Relaxed point defects in OSiGe3 (P3)

Each is one defect in a periodic cell, named by the atoms that it adds and removes. Nearby atoms may have rearranged, and its site needn't be the most stable one. Unless it was free, the lattice is the bulk crystal's, which may come from another functional.

One interstitial H atom (Ge81HO27Si27, charge +1), loosely relaxed in HSE06:
136
Lattice="10.4463 6.0312 0 0 12.0624 0 0 0 21.0947" pbc="T T T"
O 5.122 12.036 -0.002
Si 1.815 1.666 1.111
O 6.375 6.618 1.335
O 1.524 8.227 1.327
O 8.512 8.217 1.319
O 6.061 9.251 1.311
O 2.887 12.554 1.33
O 9.85 12.65 1.309
Si 8.75 13.85 1.348
O 4.959 14.215 1.334
O 9.526 15.287 1.303
O 2.498 3.111 1.357
Si 4.091 3.533 1.365
Si 1.034 6.674 1.355
Si 8.007 6.668 1.363
Si 5.275 7.819 1.356
Si 0.664 9.615 1.356
Si 7.649 9.604 1.35
Si 4.531 12.648 1.37
H 0.752 1.545 2.196
Ge 4.605 4.107 3.621
Ge 1.243 6.064 3.647
Ge 4.611 7.972 3.639
Ge 1.132 10.126 3.637
Ge 8.061 10.106 3.639
Ge 8.096 14.015 3.63
Ge 8.198 6.045 3.652
Ge 4.743 12.006 3.65
Ge 1.175 2.011 4.093
Ge 6.977 16.087 4.342
Ge 3.484 10.033 4.373
Ge 10.403 10.148 4.397
Ge 6.956 8.045 4.495
Ge 3.608 14.066 4.502
Ge 10.441 14.102 4.485
Ge 3.48 6.039 4.555
Ge 6.984 12.077 4.554
Ge 10.425 18.059 4.613
Ge 6.956 4.021 6.833
Ge 6.96 8.042 6.932
Ge 3.482 10.044 6.852
Ge 10.441 10.06 6.891
Ge 10.445 14.078 6.927
Ge 3.477 2.007 6.962
Ge 3.484 6.034 6.974
Ge 6.959 12.057 6.972
Ge 10.436 18.082 7.036
Ge 2.309 4.03 7.742
Ge 5.818 6.021 7.728
Ge 2.323 8.061 7.731
Ge 9.279 8.063 7.746
Ge 5.786 10.05 7.732
Ge 2.336 12.041 7.742
Ge 9.285 12.074 7.743
Ge 5.819 14.091 7.734
Ge 9.252 16.068 7.75
Ge 2.314 4.037 10.201
Ge 5.808 6.036 10.185
Ge 2.331 8.067 10.187
Ge 9.29 8.067 10.202
Ge 5.793 10.067 10.186
Ge 2.329 12.067 10.2
Ge 9.289 12.071 10.2
Ge 5.81 14.095 10.193
Ge 9.273 16.098 10.205
Si 4.643 4.033 10.946
Si 1.162 6.067 10.944
Si 8.119 6.061 10.949
Si 4.656 8.058 10.946
Si 1.158 10.061 10.949
Si 8.115 10.066 10.946
Si 4.646 12.087 10.946
Si 1.172 2.026 10.953
Si 8.134 14.09 10.958
Ge 4.646 4.028 13.339
Ge 1.157 6.081 13.336
Ge 8.112 6.067 13.343
Ge 4.665 8.066 13.343
Ge 1.161 10.061 13.346
Ge 8.119 10.062 13.339
Ge 4.64 12.093 13.34
Ge 1.179 2.039 13.351
Ge 8.145 14.103 13.353
Ge 0.001 4.067 14.113
Ge 3.49 6.055 14.101
Ge 10.444 6.054 14.101
Ge 3.489 10.078 14.143
Ge 6.972 12.089 14.107
Ge 3.498 2.034 14.212
Ge 6.967 4.052 14.151
Ge 0.006 8.075 14.233
Ge 6.971 8.07 14.23
Ge 3.494 6.052 16.535
Ge 10.437 6.053 16.538
Ge 6.976 12.084 16.542
Ge 6.964 4.044 16.609
Ge 3.493 10.073 16.601
Ge 10.444 10.121 16.558
Ge 3.502 2.029 16.705
Ge 0.002 8.083 16.735
Ge 6.967 8.065 16.733
Ge 1.127 2.005 17.306
Ge 4.6 4.098 17.441
Ge 1.243 6.068 17.432
Ge 4.612 7.995 17.43
Ge 1.131 10.146 17.443
Ge 8.096 10.132 17.438
Ge 4.725 12.071 17.44
Ge 8.091 14.031 17.436
Ge 8.187 6.043 17.458
Si 0.707 2.477 19.555
O 1.556 3.857 19.744
Si 5.237 4.201 19.731
Si 1.05 5.406 19.706
Si 7.967 5.374 19.732
Si 4.158 8.464 19.715
Si 1.801 10.258 19.722
Si 8.778 10.261 19.713
Si 4.542 11.397 19.714
Si 7.614 14.496 19.718
O 6.335 5.401 19.826
O 2.568 8.817 19.781
O 9.574 8.832 19.775
O 5.028 9.846 19.773
O 2.914 11.443 19.783
O 9.866 11.469 19.771
O 6.02 14.83 19.785
O 8.463 15.889 19.787
O 1.105 1.499 20.788
O 4.339 4.341 21.082
O 1.628 6.03 21.09
O 8.577 6.029 21.086
O 4.434 7.63 21.082
O 0.947 10.444 21.091
O 7.923 10.427 21.081
O 7.894 13.663 21.083

One interstitial H atom (Ge81HO27Si27, atomic moments summing to 0.5 μB), loosely relaxed in HSE06:
136
Lattice="10.4463 6.0312 0 0 12.0624 0 0 0 21.0947" pbc="T T T"
O 1.625 6.02 0.011
O 8.55 6.023 0
O 4.433 7.622 0.002
O 5.122 11.982 0.033
O 7.884 13.655 0.005
Si 1.727 1.511 0.992
O 2.394 2.979 1.313
O 1.52 8.216 1.337
O 8.497 8.205 1.324
O 6.062 9.25 1.314
O 2.849 12.454 1.324
O 9.844 12.643 1.311
O 4.885 14.168 1.327
O 9.525 15.278 1.307
Si 3.967 3.452 1.357
O 6.365 6.611 1.354
Si 1.029 6.663 1.376
Si 7.998 6.657 1.386
Si 5.273 7.819 1.375
Si 0.665 9.607 1.371
Si 7.652 9.598 1.365
Si 4.48 12.595 1.39
Si 8.745 13.843 1.364
H 0.478 1.234 1.729
Ge 4.557 4.073 3.604
Ge 1.117 10.144 3.649
Ge 8.087 14.01 3.646
Ge 8.216 6.033 3.668
Ge 1.224 6.055 3.672
Ge 4.611 7.976 3.656
Ge 8.093 10.107 3.654
Ge 4.718 12.026 3.684
Ge 1.21 2.035 4.014
Ge 6.948 4.024 4.324
Ge 3.475 10.036 4.378
Ge 10.43 10.116 4.445
Ge 3.478 6.032 4.546
Ge 6.967 8.044 4.491
Ge 10.437 14.109 4.493
Ge 0.014 0.028 4.598
Ge 6.975 12.063 4.557
Ge 3.578 14.068 4.571
Ge 6.953 4.02 6.826
Ge 6.968 8.045 6.931
Ge 3.478 10.05 6.856
Ge 10.428 10.09 6.911
Ge 10.437 14.085 6.939
Ge 3.482 6.031 6.969
Ge 6.965 12.067 6.98
Ge 3.513 14.074 6.998
Ge 10.438 18.084 7.009
Ge 2.306 4.027 7.741
Ge 5.818 6.025 7.719
Ge 2.323 8.062 7.725
Ge 9.293 8.068 7.736
Ge 5.787 10.054 7.724
Ge 2.336 12.054 7.739
Ge 9.251 16.081 7.747
Ge 9.286 12.085 7.773
Ge 5.836 14.099 7.767
Ge 2.317 4.046 10.199
Ge 5.811 6.039 10.178
Ge 2.332 8.073 10.18
Ge 9.293 8.07 10.193
Ge 5.796 10.068 10.179
Ge 2.333 12.072 10.196
Ge 9.283 12.09 10.221
Ge 5.831 14.1 10.216
Ge 9.271 16.101 10.205
Si 4.647 4.038 10.945
Si 1.165 6.076 10.942
Si 8.121 6.065 10.948
Si 4.657 8.061 10.943
Si 1.16 10.069 10.946
Si 8.117 10.07 10.94
Si 4.654 12.089 10.946
Si 1.174 2.032 10.953
Si 8.14 14.103 10.992
Ge 4.65 4.034 13.336
Ge 1.159 6.097 13.33
Ge 8.109 6.066 13.342
Ge 4.666 8.068 13.343
Ge 1.162 10.068 13.343
Ge 8.113 10.063 13.33
Ge 4.647 12.089 13.338
Ge 1.179 2.044 13.352
Ge 8.142 14.106 13.377
Ge 3.491 6.056 14.102
Ge 10.439 6.056 14.105
Ge 3.49 10.08 14.149
Ge 10.443 10.115 14.089
Ge 6.975 12.086 14.124
Ge 3.508 2.034 14.199
Ge 6.964 4.055 14.167
Ge 0.005 8.087 14.239
Ge 6.973 8.069 14.232
Ge 3.492 6.047 16.537
Ge 10.421 6.061 16.544
Ge 10.439 10.159 16.526
Ge 6.95 4.038 16.625
Ge 3.495 10.07 16.609
Ge 6.983 12.067 16.564
Ge 6.97 8.059 16.734
Ge 3.507 14.082 16.686
Ge 10.442 14.138 16.735
Ge 1.12 2.041 17.219
Ge 1.237 6.103 17.427
Ge 4.616 7.985 17.432
Ge 4.586 4.086 17.455
Ge 8.169 6.035 17.481
Ge 8.114 10.111 17.459
Ge 1.132 10.16 17.451
Ge 4.73 12.065 17.461
Ge 8.087 14.026 17.451
Si 0.799 2.503 19.459
O 1.612 3.902 19.662
Si 1.063 5.432 19.7
Si 4.164 8.439 19.721
Si 1.806 10.226 19.727
Si 8.827 10.225 19.733
Si 4.564 11.364 19.735
Si 7.596 14.482 19.735
Si 5.197 4.162 19.757
Si 7.926 5.362 19.754
O 2.57 8.781 19.774
O 9.676 8.827 19.813
O 5.052 9.811 19.764
O 2.941 11.38 19.78
O 9.877 11.466 19.769
O 5.998 14.8 19.794
O 8.434 15.881 19.799
O 6.293 5.366 19.862
O 1.362 1.437 20.514
O 4.267 4.279 21.085
O 0.946 10.419 21.089
O 7.945 10.396 21.08

One interstitial H atom (Ge81HO27Si27, charge -1), relaxed in HSE06:
136
Lattice="10.4463 6.0312 0 0 12.0624 0 0 0 21.0947" pbc="T T T"
O 4.405 7.643 -0.002
O 0.934 10.442 0.004
O 7.89 10.437 -0.002
Si 1.781 1.788 1.344
O 2.56 3.223 1.296
O 6.353 6.621 1.314
O 1.516 8.224 1.324
O 8.474 8.222 1.323
O 6.031 9.257 1.312
O 2.881 12.65 1.3
O 9.839 12.655 1.321
O 5.003 14.252 1.321
O 9.519 15.292 1.315
Si 4.146 3.581 1.363
Si 1.025 6.672 1.372
Si 7.985 6.669 1.369
Si 5.254 7.821 1.368
Si 0.661 9.616 1.373
Si 7.619 9.614 1.368
Si 4.513 12.699 1.364
Si 8.74 13.857 1.369
Ge 1.115 1.944 3.619
Ge 4.593 4.081 3.647
Ge 8.074 10.119 3.648
Ge 1.225 6.029 3.655
Ge 8.19 6.025 3.653
Ge 4.602 7.978 3.654
Ge 1.111 10.116 3.654
Ge 4.709 12.06 3.651
Ge 8.085 14.009 3.656
Ge 10.445 10.043 4.343
Ge 6.959 4.019 4.372
Ge 3.478 10.053 4.363
Ge 3.461 2.014 4.47
Ge 10.441 6.045 4.542
Ge 6.958 8.046 4.488
Ge 10.439 14.078 4.503
Ge 3.475 6.035 4.552
Ge 6.955 12.069 4.561
Ge 10.438 10.051 6.823
Ge 3.476 2.01 6.909
Ge 6.962 8.047 6.934
Ge 3.474 10.059 6.851
Ge 6.962 16.076 6.865
Ge 3.475 6.032 6.975
Ge 10.439 6.035 6.959
Ge 6.962 12.072 6.987
Ge 10.432 14.073 6.951
Ge 2.296 4.018 7.719
Ge 5.815 6.024 7.728
Ge 2.32 8.067 7.729
Ge 9.295 8.065 7.722
Ge 5.782 10.058 7.731
Ge 9.304 12.034 7.737
Ge 2.322 12.067 7.72
Ge 5.783 14.093 7.742
Ge 9.272 16.098 7.755
H 8.137 14.15 8.89
Ge 2.31 4.045 10.183
Ge 5.812 6.032 10.193
Ge 2.316 8.071 10.193
Ge 9.289 8.071 10.186
Ge 5.789 10.071 10.194
Ge 9.31 11.997 10.196
Ge 2.32 12.074 10.186
Ge 5.727 14.082 10.198
Ge 9.316 16.171 10.211
Si 8.128 14.088 10.474
Si 1.169 2.036 10.946
Si 4.648 8.056 10.946
Si 4.621 4.032 10.957
Si 1.159 6.052 10.955
Si 8.131 6.086 10.96
Si 8.12 10.041 10.963
Si 1.171 10.089 10.962
Si 4.608 12.083 10.963
Ge 8.149 14.098 13.088
Ge 1.179 2.045 13.345
Ge 4.658 8.064 13.347
Ge 4.655 4.033 13.354
Ge 1.145 6.088 13.352
Ge 8.106 6.064 13.357
Ge 1.161 10.053 13.36
Ge 8.106 10.067 13.36
Ge 4.642 12.087 13.359
Ge 0.004 0.03 14.1
Ge 3.482 6.053 14.108
Ge 10.444 10.091 14.138
Ge 6.993 12.14 14.075
Ge 7.006 16.061 14.113
Ge 3.491 2.037 14.224
Ge 6.965 8.068 14.239
Ge 3.486 10.076 14.158
Ge 10.386 14.113 14.202
Ge 0.007 0.025 16.538
Ge 3.485 6.049 16.545
Ge 6.973 12.091 16.519
Ge 0.001 4.05 16.599
Ge 6.974 4.036 16.579
Ge 3.486 10.071 16.614
Ge 3.484 2.029 16.727
Ge 6.963 8.061 16.739
Ge 10.44 14.097 16.711
Ge 1.126 1.973 17.43
Ge 4.61 4.096 17.436
Ge 8.201 6.038 17.442
Ge 1.23 6.052 17.445
Ge 4.607 7.991 17.446
Ge 1.116 10.131 17.444
Ge 8.081 10.138 17.439
Ge 4.726 12.074 17.444
Ge 8.091 14.027 17.439
Si 0.661 2.452 19.709
Si 5.266 4.228 19.718
Si 1.022 5.395 19.721
Si 7.995 5.387 19.72
Si 4.14 8.474 19.726
Si 1.778 10.264 19.726
Si 8.739 10.266 19.722
Si 4.515 11.417 19.72
Si 7.631 14.506 19.721
O 1.511 3.844 19.779
O 6.363 5.43 19.773
O 2.551 8.826 19.78
O 9.517 8.83 19.774
O 4.997 9.863 19.786
O 2.882 11.46 19.776
O 9.837 11.467 19.782
O 6.041 14.854 19.777
O 8.483 15.898 19.787
O 0.938 1.609 21.066
O 4.419 4.407 21.09
O 1.604 6.038 21.092
O 8.57 6.036 21.091
O 5.099 12.064 21.087
O 7.898 13.677 21.09
